Relaxed structures from a DFT study of C substituting for Si at the coincidence interface of B20 CoSi(001) with Ti-terminated TiN(111)

They can include metastable forms and reference structures, such as a clean host or a free molecule. Learned potentials proposed many of the starting structures, and made any amorphous part.

A periodic cell (CCo72N45Si71Ti60), relaxed in r2SCAN with the first 54 atoms held:
249
Lattice="8.7644 0 0 -4.3822 13.1466 0 -0.7296 0.1152 23.0593" pbc="T T T"
N 1.45 0.997 18.618
N 7.294 0.954 18.637
N 2.917 3.534 18.581
N 0.014 3.611 18.566
N 5.823 3.569 18.634
N -1.472 6.168 18.585
N 1.44 6.208 18.599
N 4.365 6.162 18.616
N 4.38 0.949 18.683
N -2.945 8.817 18.679
N -0.006 8.824 18.674
N 2.901 8.774 18.662
N -1.475 11.44 18.699
N -4.361 11.509 18.673
N 1.457 11.472 18.734
Ti 2.895 5.268 19.647
Ti -1.435 2.768 19.661
Ti -1.472 7.897 19.737
Ti 2.973 10.552 19.706
Ti 0.004 0.122 19.779
Ti 2.877 0.099 19.753
Ti 4.371 2.693 19.843
Ti 1.453 2.789 19.82
Ti 5.835 5.296 19.815
Ti -0.015 5.352 19.8
Ti 4.337 7.865 19.83
Ti -2.953 10.542 19.849
Ti 1.444 7.903 19.906
Ti -0.01 10.596 19.942
Ti 1.472 13.241 19.915
Co -0.924 4.048 21.729
Co 3.558 4.154 21.725
Si 2.731 1.835 21.796
Si -1.687 6.347 21.818
Si 2.69 6.474 21.803
Si 6.923 1.785 21.872
Co -0.784 8.612 21.863
Co 3.519 8.699 21.856
Co -0.718 12.825 21.891
Co 3.406 12.785 21.879
Si -1.666 10.73 22
Si 2.469 10.727 22.034
Si 1.313 4.169 22.196
Si -3.056 12.839 22.184
Si 5.69 4.057 22.405
Si -3.041 8.518 22.393
Co 0.435 1.923 22.494
Co 0.453 6.366 22.608
Co 4.849 6.366 22.59
Si 1.326 8.508 22.609
Co 4.795 1.92 22.721
Co -3.926 10.729 22.677
Si 1.307 12.811 22.71
Co 0.402 10.696 22.89
Co 3.333 5.26 0.811
Co 3.31 0.842 0.861
Si -0.128 3.105 0.888
Si 4.191 3.127 0.899
Co -1.031 5.253 0.852
Si 4.249 7.516 0.939
Co 7.762 0.881 0.95
Si -0.157 7.497 0.955
Co -1.062 9.615 0.979
Co 3.351 9.651 1.019
Si 4.255 11.873 1.028
Si -0.193 11.89 1.058
Si 1.211 0.923 1.706
Si 1.214 5.288 1.681
Si 5.588 5.296 1.677
Si 5.575 0.933 1.789
Co 2.082 3.049 1.78
Co 6.482 3.06 1.796
Co -2.299 7.437 1.818
Co 2.094 7.434 1.822
Si -3.177 9.688 1.778
Si 1.205 9.672 1.869
Co -2.307 11.83 1.883
Co 2.092 11.836 1.913
Co 4.27 3.989 3.049
Si 3.384 1.755 3.14
Co -0.106 3.986 3.057
Si -0.984 6.111 3.117
Si 3.403 6.116 3.111
Co -0.123 8.347 3.124
Co 4.272 8.361 3.115
Co 4.279 12.772 3.144
Si 7.787 1.761 3.157
Si -0.995 10.509 3.202
Si 3.409 10.521 3.215
Co -0.121 12.771 3.151
Si 2.026 3.936 3.925
Si 6.414 3.938 3.934
Co 1.158 1.803 4.023
Co 5.534 1.804 4.023
Co 1.153 6.173 3.991
Co 5.535 6.168 3.986
Si -2.352 8.314 3.972
Si 2.033 8.311 3.981
Si -2.363 12.713 4.005
Si 2.025 12.713 4.02
Co -3.225 10.566 4.061
Co 1.147 10.566 4.068
Co 3.339 0.885 5.314
Co 7.733 0.89 5.316
Si -0.166 3.119 5.344
Si 4.222 3.12 5.328
Co -1.031 5.252 5.271
Co 3.344 5.25 5.257
Si 4.226 7.499 5.333
Co -1.044 9.644 5.331
Co 3.341 9.645 5.33
Si -0.165 7.492 5.352
Si -0.173 11.886 5.398
Si 4.22 11.893 5.399
Si 1.197 5.309 6.131
Si 5.604 5.301 6.122
Si 1.198 0.936 6.195
Si 5.594 0.931 6.181
Co 2.083 3.067 6.196
Co 6.471 3.071 6.218
Co -2.3 7.455 6.196
Co 2.074 7.458 6.202
Si -3.168 9.702 6.199
Si 1.2 9.701 6.202
Co -2.309 11.836 6.273
Co 2.079 11.838 6.26
Co -0.099 3.999 7.474
Co 4.287 4.01 7.46
Si 3.401 6.138 7.484
Co -0.129 8.372 7.49
Co 4.271 8.39 7.472
Co -0.094 12.761 7.525
Co 4.273 12.778 7.541
Si 3.396 1.767 7.561
Si 7.785 1.774 7.635
Si -1.003 6.116 7.583
Si -0.995 10.514 7.633
Si 3.398 10.536 7.621
Si 2.042 3.955 8.297
Co 5.552 6.149 8.291
Co 1.127 6.196 8.349
Si 1.997 8.329 8.346
Co 5.561 1.794 8.375
Si 6.421 3.98 8.402
Si -2.338 8.277 8.363
Si -2.382 12.694 8.414
Si 2.058 12.708 8.42
Co 1.139 1.841 8.46
Co -3.247 10.559 8.488
Co 1.15 10.559 8.452
Co 3.343 0.856 9.645
Co 3.391 5.328 9.612
Si 4.191 7.49 9.635
Si 4.347 3.264 9.771
Co -0.982 5.194 9.775
Co -1.039 9.533 9.772
Co 3.35 9.572 9.75
Co 7.756 0.828 9.852
Si -0.19 7.378 10.014
Si -0.162 11.859 9.952
Si -0.101 3.078 10.188
Si 4.23 11.759 10.159
Si 1.264 5.187 10.37
Si 5.457 0.954 10.471
Co 6.402 3.021 10.528
Co 2.257 3.099 10.47
Co -2.48 7.184 10.524
Co 2.059 7.361 10.487
Si -3.183 9.477 10.546
Si 1.199 9.577 10.544
Si 1.289 0.945 10.568
Co -2.288 11.757 10.634
Co 1.988 11.863 10.629
C 4.587 6.202 11.012
Ti 4.395 2.631 12.442
Ti 5.824 5.303 12.396
Ti 2.963 5.365 12.369
Ti 4.374 7.962 12.421
Ti 2.909 0.075 12.518
Ti -0.03 5.376 12.506
Ti -1.507 8.041 12.521
Ti -0.021 10.627 12.545
Ti -4.387 13.145 12.535
Ti 1.419 2.69 12.604
Ti 7.312 2.693 12.583
Ti 1.427 8.033 12.639
Ti 2.906 10.572 12.568
Ti -2.95 10.644 12.716
Ti 1.489 13.155 12.697
N 4.38 4.441 13.569
N -0.009 1.78 13.735
N 2.917 1.823 13.673
N 5.841 1.818 13.721
N -1.46 4.444 13.653
N 1.444 4.484 13.658
N -0.035 7.1 13.68
N 2.912 7.092 13.664
N 5.829 7.099 13.665
N -1.48 9.745 13.735
N -0.015 12.353 13.727
N 4.357 9.713 13.756
N 1.45 9.759 13.778
N 2.931 12.31 13.788
N -2.926 12.389 13.773
Ti 2.93 3.591 14.838
Ti 4.365 6.196 14.842
Ti 1.46 0.955 14.933
Ti 4.363 0.958 14.946
Ti -0.021 3.584 14.927
Ti 5.822 3.577 14.86
Ti -1.473 6.199 14.864
Ti 1.452 6.195 14.865
Ti -0.029 8.844 14.938
Ti 2.922 8.837 14.942
Ti -2.941 8.852 14.944
Ti 7.309 0.945 14.953
Ti 1.437 11.45 14.966
Ti -1.446 11.472 14.959
Ti 4.358 11.482 14.994
N 1.468 2.714 16.147
N 4.373 2.707 16.138
N 7.285 2.708 16.149
N -0.015 5.348 16.13
N 2.92 5.335 16.114
N 5.825 5.336 16.123
N 4.37 7.949 16.165
N -1.48 7.952 16.172
N 1.444 7.962 16.178
N -2.926 10.582 16.217
N -0.013 10.583 16.226
N 2.908 10.574 16.214
N -4.388 13.223 16.202
N -1.456 13.213 16.199
N 1.443 13.213 16.212
Ti 1.441 4.445 17.346
Ti 0.008 1.826 17.404
Ti 2.915 1.836 17.414
Ti 5.826 1.82 17.414
Ti 4.391 4.441 17.388
Ti -1.483 4.47 17.39
Ti -0.005 7.081 17.412
Ti 2.907 7.088 17.414
Ti 5.816 7.072 17.411
Ti -2.932 12.324 17.425
Ti -1.468 9.721 17.482
Ti 1.437 9.715 17.482
Ti 4.374 9.704 17.468
Ti 0.006 12.33 17.507
Ti 2.904 12.356 17.472

A slab (CCo72N45Si71Ti60, net moment 7.2 μB), relaxed in r2SCAN with the first 54 atoms held:
249
Lattice="8.7644 0 0 -4.3822 13.1466 0 0 0 34.04" pbc="T T F"
N 2.917 3.534 12.516
N 0.014 3.611 12.501
N -1.472 6.168 12.519
N 1.44 6.208 12.533
N 4.38 0.949 12.618
N 1.45 0.997 12.553
N 7.294 0.954 12.572
N 5.823 3.569 12.569
N 4.365 6.162 12.551
N -0.006 8.824 12.609
N 2.901 8.774 12.597
N 5.819 8.817 12.614
N -1.475 11.44 12.634
N 4.403 11.509 12.608
N 1.457 11.472 12.668
Ti 7.329 2.768 13.596
Ti 2.895 5.268 13.582
Ti 2.973 10.552 13.641
Ti 0.004 0.122 13.714
Ti 2.877 0.099 13.688
Ti -0.015 5.352 13.735
Ti -1.472 7.897 13.672
Ti 5.854 0.094 13.85
Ti 4.371 2.693 13.777
Ti 1.453 2.789 13.754
Ti 5.835 5.296 13.75
Ti 1.444 7.903 13.841
Ti 4.337 7.865 13.765
Ti -2.953 10.542 13.784
Ti -0.01 10.596 13.877
Si 2.731 1.835 15.731
Co -0.924 4.048 15.664
Co 3.558 4.154 15.66
Si 2.69 6.474 15.738
Si 6.923 1.785 15.807
Si -1.687 6.347 15.753
Co -0.784 8.612 15.798
Co 3.519 8.699 15.791
Co -0.718 12.825 15.825
Co 3.406 12.785 15.813
Si -1.666 10.73 15.935
Si 2.469 10.727 15.968
Si 1.313 4.169 16.13
Si -3.056 12.839 16.119
Si 5.69 4.057 16.34
Si 5.723 8.518 16.328
Co 0.435 1.923 16.429
Co 0.453 6.366 16.543
Co 4.849 6.366 16.525
Si 1.326 8.508 16.544
Co 4.838 10.729 16.612
Si 1.307 12.811 16.645
Co 4.795 1.92 16.656
Co 0.402 10.696 16.824
C -1.473 6.272 5.312
Ti -0.073 5.403 6.41
Ti 5.897 5.403 6.415
Ti -1.47 7.902 6.433
Ti -0.015 0.084 6.526
Ti 2.911 0.078 6.524
Ti 5.839 0.085 6.529
Ti 1.441 2.724 6.51
Ti 4.382 2.724 6.513
Ti 7.297 2.705 6.521
Ti 2.911 5.365 6.513
Ti 1.458 7.992 6.526
Ti 4.364 7.992 6.525
Ti -2.926 10.591 6.541
Ti -0.016 10.591 6.543
Ti 2.912 10.593 6.546
N -0.012 1.833 7.638
N 2.916 1.833 7.629
N 5.834 1.832 7.641
N -1.472 4.476 7.617
N 1.464 4.461 7.612
N 4.362 4.462 7.612
N 2.912 7.104 7.639
N -0.012 7.105 7.651
N 5.834 7.105 7.652
N -1.471 9.742 7.662
N 1.449 9.726 7.668
N 4.372 9.724 7.665
N -2.93 12.348 7.654
N -0.007 12.349 7.656
N 2.91 12.345 7.658
Ti -0.005 3.589 8.832
Ti 2.917 3.567 8.843
Ti 5.824 3.581 8.835
Ti 1.46 6.196 8.826
Ti 4.363 6.194 8.833
Ti 4.374 0.948 8.861
Ti 7.293 0.947 8.861
Ti 1.453 0.956 8.852
Ti -1.471 6.21 8.863
Ti 2.909 8.841 8.884
Ti -2.923 8.86 8.875
Ti -0.019 8.858 8.875
Ti -1.464 11.488 8.891
Ti 1.447 11.469 8.883
Ti 4.375 11.472 8.875
N -0.009 0.074 10.124
N 2.92 0.067 10.127
N 5.828 0.068 10.136
N 1.455 2.703 10.092
N 4.38 2.698 10.097
N 7.291 2.711 10.09
N -0.008 5.344 10.092
N 2.914 5.333 10.082
N 5.827 5.335 10.092
N -1.475 7.967 10.121
N 1.444 7.969 10.122
N 4.376 7.963 10.116
N -2.929 10.591 10.14
N 2.908 10.589 10.142
N -0.009 10.59 10.152
Ti 0.005 1.83 11.337
Ti 1.435 4.449 11.3
Ti 4.394 4.444 11.342
Ti -1.482 4.471 11.338
Ti 2.917 1.823 11.355
Ti 5.828 1.814 11.355
Ti -0.003 7.091 11.357
Ti 2.906 7.095 11.363
Ti 5.818 7.078 11.363
Ti -1.464 9.72 11.414
Ti 1.436 9.722 11.423
Ti 4.372 9.714 11.396
Ti -2.938 12.324 11.365
Ti 0.009 12.325 11.438
Ti 2.908 12.354 11.403
Co 2.559 0.959 17.848
Co -1.782 5.373 17.844
Co 2.593 5.376 17.805
Co 7.018 0.999 17.944
Si -0.875 3.224 17.88
Si 3.455 3.244 17.885
Si -0.892 7.609 17.942
Si 3.506 7.627 17.928
Co -1.811 9.732 17.966
Co 2.615 9.761 18.01
Si -0.923 12.006 18.041
Si 3.509 11.986 18.012
Si 0.465 1.04 18.705
Si 0.473 5.402 18.677
Si 4.842 5.405 18.677
Si 4.835 1.048 18.781
Co 1.345 3.16 18.76
Co 5.739 3.176 18.789
Co 1.358 7.538 18.812
Co 5.729 7.533 18.8
Si 4.841 9.792 18.773
Si 0.469 9.779 18.857
Co -3.041 11.931 18.858
Co 1.354 11.948 18.902
Co -0.844 4.1 20.046
Co 3.522 4.101 20.041
Si 2.644 1.871 20.127
Si 7.046 1.876 20.144
Si -1.725 6.217 20.12
Si 2.663 6.223 20.114
Co -0.862 8.449 20.108
Co 3.535 8.456 20.106
Co -0.871 12.884 20.125
Co 3.542 12.88 20.122
Si -1.733 10.612 20.183
Si 2.668 10.622 20.195
Si 1.289 4.048 20.926
Si 5.668 4.051 20.932
Co 0.421 1.919 21.004
Co 4.792 1.922 21.009
Co 0.415 6.271 20.991
Co 4.799 6.271 20.992
Si 1.293 8.405 20.973
Si 5.672 8.409 20.959
Co 0.406 10.666 21.046
Co 4.802 10.666 21.034
Si -3.102 12.822 20.982
Si 1.28 12.825 20.996
Co 2.599 1.001 22.292
Co 6.983 1.001 22.293
Si -0.907 3.232 22.326
Si 3.479 3.237 22.331
Co -1.785 5.355 22.282
Co 2.605 5.362 22.268
Si -0.9 7.587 22.34
Si 3.481 7.59 22.339
Co -1.786 9.732 22.305
Co 2.603 9.739 22.302
Si -0.911 11.996 22.355
Si 3.477 11.997 22.352
Si 0.472 5.413 23.138
Si 0.46 1.046 23.151
Si 4.846 1.053 23.156
Co 1.337 3.179 23.2
Co 5.722 3.195 23.223
Si 4.847 5.418 23.158
Co 1.337 7.55 23.207
Co 5.722 7.554 23.209
Si 0.469 9.793 23.164
Si 4.843 9.795 23.158
Co -3.051 11.946 23.217
Co 1.333 11.948 23.216
Co -0.842 4.111 24.463
Co 3.535 4.108 24.48
Co -0.848 8.482 24.479
Co 3.528 8.481 24.482
Co -0.843 12.877 24.482
Co 3.531 12.879 24.485
Si 2.644 1.87 24.556
Si 7.024 1.879 24.56
Si -1.74 6.236 24.561
Si 2.649 6.229 24.562
Si -1.735 10.629 24.556
Si 2.644 10.627 24.553
Si 5.664 8.437 25.338
Co 0.393 1.892 25.379
Co 4.785 1.887 25.383
Si 1.282 4.049 25.364
Co 0.41 6.269 25.357
Co 4.783 6.286 25.404
Si 1.282 8.418 25.369
Co 0.396 10.649 25.374
Co 4.778 10.652 25.372
Si -3.112 12.807 25.362
Si 1.28 12.802 25.371
Si 5.605 4.096 25.45
Co 2.627 0.937 26.645
Co -1.7 5.351 26.625
Co 7.012 0.96 26.658
Co 2.634 5.306 26.683
Co -1.741 9.715 26.653
Co 2.64 9.73 26.655
Si 3.48 3.137 26.882
Si -0.878 3.218 26.899
Si -0.857 7.559 26.91
Si 3.492 7.586 26.852
Si -0.866 11.946 26.926
Si 3.515 11.959 26.927
Co 5.702 7.499 27.436
Si 4.855 0.921 27.547
Si 0.487 0.951 27.537
Co 1.307 3.123 27.489
Co 5.687 3.098 27.528
Si 0.489 5.335 27.54
Co 1.323 7.513 27.497
Si 0.498 9.721 27.538
Si 4.88 9.736 27.53
Co -3.059 11.899 27.48
Co 1.322 11.889 27.488

A slab (CCo72N45Si71Ti60, net moment 10.1 μB), relaxed in r2SCAN with the first 54 atoms held:
249
Lattice="8.7644 0 0 -4.3822 13.1466 0 0 0 34.04" pbc="T T F"
N 2.917 3.534 12.516
N 0.014 3.611 12.501
N -1.472 6.168 12.519
N 1.44 6.208 12.533
N 4.38 0.949 12.618
N 1.45 0.997 12.553
N 7.294 0.954 12.572
N 5.823 3.569 12.569
N 4.365 6.162 12.551
N -0.006 8.824 12.609
N 2.901 8.774 12.597
N 5.819 8.817 12.614
N -1.475 11.44 12.634
N 4.403 11.509 12.608
N 1.457 11.472 12.668
Ti 7.329 2.768 13.596
Ti 2.895 5.268 13.582
Ti 2.973 10.552 13.641
Ti 0.004 0.122 13.714
Ti 2.877 0.099 13.688
Ti -0.015 5.352 13.735
Ti -1.472 7.897 13.672
Ti 5.854 0.094 13.85
Ti 4.371 2.693 13.777
Ti 1.453 2.789 13.754
Ti 5.835 5.296 13.75
Ti 1.444 7.903 13.841
Ti 4.337 7.865 13.765
Ti -2.953 10.542 13.784
Ti -0.01 10.596 13.877
Si 2.731 1.835 15.731
Co -0.924 4.048 15.664
Co 3.558 4.154 15.66
Si 2.69 6.474 15.738
Si 6.923 1.785 15.807
Si -1.687 6.347 15.753
Co -0.784 8.612 15.798
Co 3.519 8.699 15.791
Co -0.718 12.825 15.825
Co 3.406 12.785 15.813
Si -1.666 10.73 15.935
Si 2.469 10.727 15.968
Si 1.313 4.169 16.13
Si -3.056 12.839 16.119
Si 5.69 4.057 16.34
Si 5.723 8.518 16.328
Co 0.435 1.923 16.429
Co 0.453 6.366 16.543
Co 4.849 6.366 16.525
Si 1.326 8.508 16.544
Co 4.838 10.729 16.612
Si 1.307 12.811 16.645
Co 4.795 1.92 16.656
Co 0.402 10.696 16.824
Ti -0.01 0.081 6.525
Ti 2.912 0.08 6.527
Ti 5.834 0.082 6.528
Ti 1.451 2.716 6.506
Ti 4.373 2.715 6.508
Ti 7.296 2.716 6.51
Ti -0.01 5.357 6.502
Ti 2.911 5.357 6.504
Ti 5.835 5.36 6.506
Ti -1.471 7.991 6.52
Ti 1.449 7.992 6.52
Ti 4.374 7.991 6.521
Ti -2.931 10.608 6.531
Ti -0.011 10.607 6.534
Ti 2.912 10.61 6.536
N -0.01 1.831 7.635
N 2.916 1.831 7.636
N 5.833 1.831 7.638
N -1.473 4.468 7.623
N 1.453 4.468 7.624
N 4.373 4.468 7.624
N -0.011 7.105 7.639
N 2.912 7.104 7.637
N 5.833 7.105 7.642
N -1.47 9.73 7.661
N 1.451 9.73 7.662
N 4.371 9.729 7.66
N 2.91 12.349 7.658
N -2.928 12.35 7.658
N -0.009 12.35 7.66
Ti -0.013 3.582 8.833
Ti 2.917 3.58 8.838
Ti 5.832 3.575 8.836
Ti -1.471 6.214 8.845
Ti 1.453 6.214 8.834
Ti 4.37 6.211 8.841
Ti 4.373 0.946 8.862
Ti 7.293 0.949 8.858
Ti 1.454 0.953 8.853
Ti -2.93 8.847 8.875
Ti -0.011 8.845 8.874
Ti 2.909 8.843 8.872
Ti -1.464 11.472 8.885
Ti 1.45 11.469 8.883
Ti 4.373 11.471 8.874
N -0.009 0.074 10.124
N 2.921 0.064 10.126
N 5.829 0.068 10.136
N 1.456 2.703 10.092
N 4.378 2.697 10.097
N 7.291 2.704 10.094
N -0.01 5.345 10.091
N 2.914 5.334 10.084
N 5.83 5.337 10.091
N -1.475 7.966 10.121
N 1.448 7.971 10.124
N 4.372 7.966 10.119
N -2.929 10.59 10.14
N 2.908 10.589 10.141
N -0.009 10.589 10.152
Ti 0.006 1.829 11.339
Ti 1.438 4.448 11.306
Ti 4.392 4.443 11.346
Ti -1.482 4.471 11.341
Ti 2.917 1.825 11.356
Ti 5.827 1.812 11.358
Ti -0.004 7.092 11.363
Ti 2.906 7.094 11.361
Ti 5.819 7.078 11.369
Ti -1.464 9.723 11.417
Ti 1.437 9.722 11.421
Ti 4.372 9.714 11.395
Ti -2.937 12.325 11.366
Ti 0.008 12.326 11.438
Ti 2.908 12.355 11.401
Co 2.559 0.957 17.847
Co -1.781 5.375 17.844
Co 2.594 5.377 17.804
Co 7.02 0.997 17.943
Si -0.875 3.224 17.878
Si 3.455 3.244 17.882
Si -0.891 7.611 17.942
Si 3.506 7.628 17.928
Co -1.811 9.732 17.967
Co 2.615 9.761 18.012
Si -0.923 12.004 18.041
Si 3.508 11.985 18.013
Si 0.465 1.038 18.704
Si 0.475 5.405 18.675
Si 4.842 5.407 18.675
Si 4.835 1.045 18.778
Co 1.345 3.159 18.758
Co 5.74 3.175 18.785
Co 1.358 7.541 18.813
Co 5.729 7.536 18.801
Si 4.841 9.793 18.775
Si 0.469 9.78 18.859
Co -3.042 11.929 18.861
Co 1.355 11.946 18.904
Co -0.841 4.101 20.042
Co 3.519 4.1 20.035
Si 2.642 1.866 20.123
Si 7.047 1.873 20.14
Si -1.721 6.221 20.115
Si 2.663 6.225 20.112
Co -0.863 8.452 20.11
Co 3.535 8.459 20.108
Co -0.872 12.88 20.127
Co 3.544 12.878 20.125
Si -1.734 10.612 20.189
Si 2.668 10.622 20.2
Si 1.291 4.049 20.922
Si 5.668 4.053 20.918
Co 0.423 1.915 21.002
Co 4.789 1.914 20.998
Co 0.42 6.276 20.988
Co 4.797 6.275 20.982
Si 1.295 8.409 20.977
Si 5.671 8.412 20.966
Co 4.8 10.665 21.041
Si -3.102 12.818 20.987
Si 1.28 12.821 20.998
Co 0.409 10.666 21.051
Co 2.599 0.997 22.292
Co 6.989 0.996 22.288
Si -0.897 3.232 22.313
Si 3.47 3.231 22.313
Co -1.774 5.362 22.264
Co 2.609 5.365 22.266
Si -0.899 7.599 22.337
Si 3.483 7.595 22.346
Co -1.783 9.738 22.313
Co 2.605 9.739 22.313
Si -0.913 11.992 22.364
Si 3.479 11.994 22.362
Si 4.841 1.04 23.145
Si 0.479 5.41 23.132
Si 4.846 5.414 23.131
Si 0.461 1.042 23.155
Co 1.336 3.179 23.198
Co 5.72 3.175 23.166
Co 5.712 7.549 23.214
Co 1.339 7.552 23.218
Si 0.469 9.797 23.174
Si 4.847 9.79 23.172
Co -3.052 11.944 23.228
Co 1.332 11.95 23.227
Si 7.029 1.872 24.542
Co -0.834 4.101 24.461
Co 3.532 4.099 24.464
Si -1.694 6.248 24.495
Co -0.84 8.486 24.491
Co 3.535 8.476 24.506
Co -0.848 12.877 24.496
Co 3.53 12.878 24.5
Si 2.638 1.866 24.555
Si 2.657 6.229 24.562
Si -1.739 10.625 24.574
Si 2.645 10.63 24.563
Si 5.669 4.058 25.277
Co 0.39 1.895 25.387
Co 4.788 1.914 25.367
Si 1.293 4.054 25.374
Co 4.808 6.208 25.426
Co 0.417 6.263 25.366
Si 1.285 8.418 25.383
Si 5.665 8.398 25.373
Co 4.776 10.641 25.394
Co 0.399 10.656 25.396
Si -3.114 12.8 25.375
Si 1.274 12.824 25.379
Co -1.69 5.353 26.599
Co 2.618 0.948 26.661
Co 6.992 1.006 26.672
Co 2.709 5.323 26.694
Co -1.755 9.696 26.67
Co 2.635 9.74 26.668
Si 3.46 3.113 26.88
Si -0.887 3.211 26.917
Si -0.849 7.578 26.919
Si 3.5 7.624 26.895
Si -0.88 11.954 26.936
Si 3.496 11.984 26.918
C 5.324 5.412 27.174
Co 5.615 3.471 27.429
Co 5.693 7.309 27.418
Si 0.474 0.952 27.549
Si 4.864 1.03 27.538
Co 1.297 3.128 27.5
Si 0.537 5.353 27.547
Co 1.328 7.53 27.516
Si 4.884 9.679 27.545
Co -3.08 11.88 27.496
Co 1.306 11.935 27.503
Si 0.494 9.746 27.557
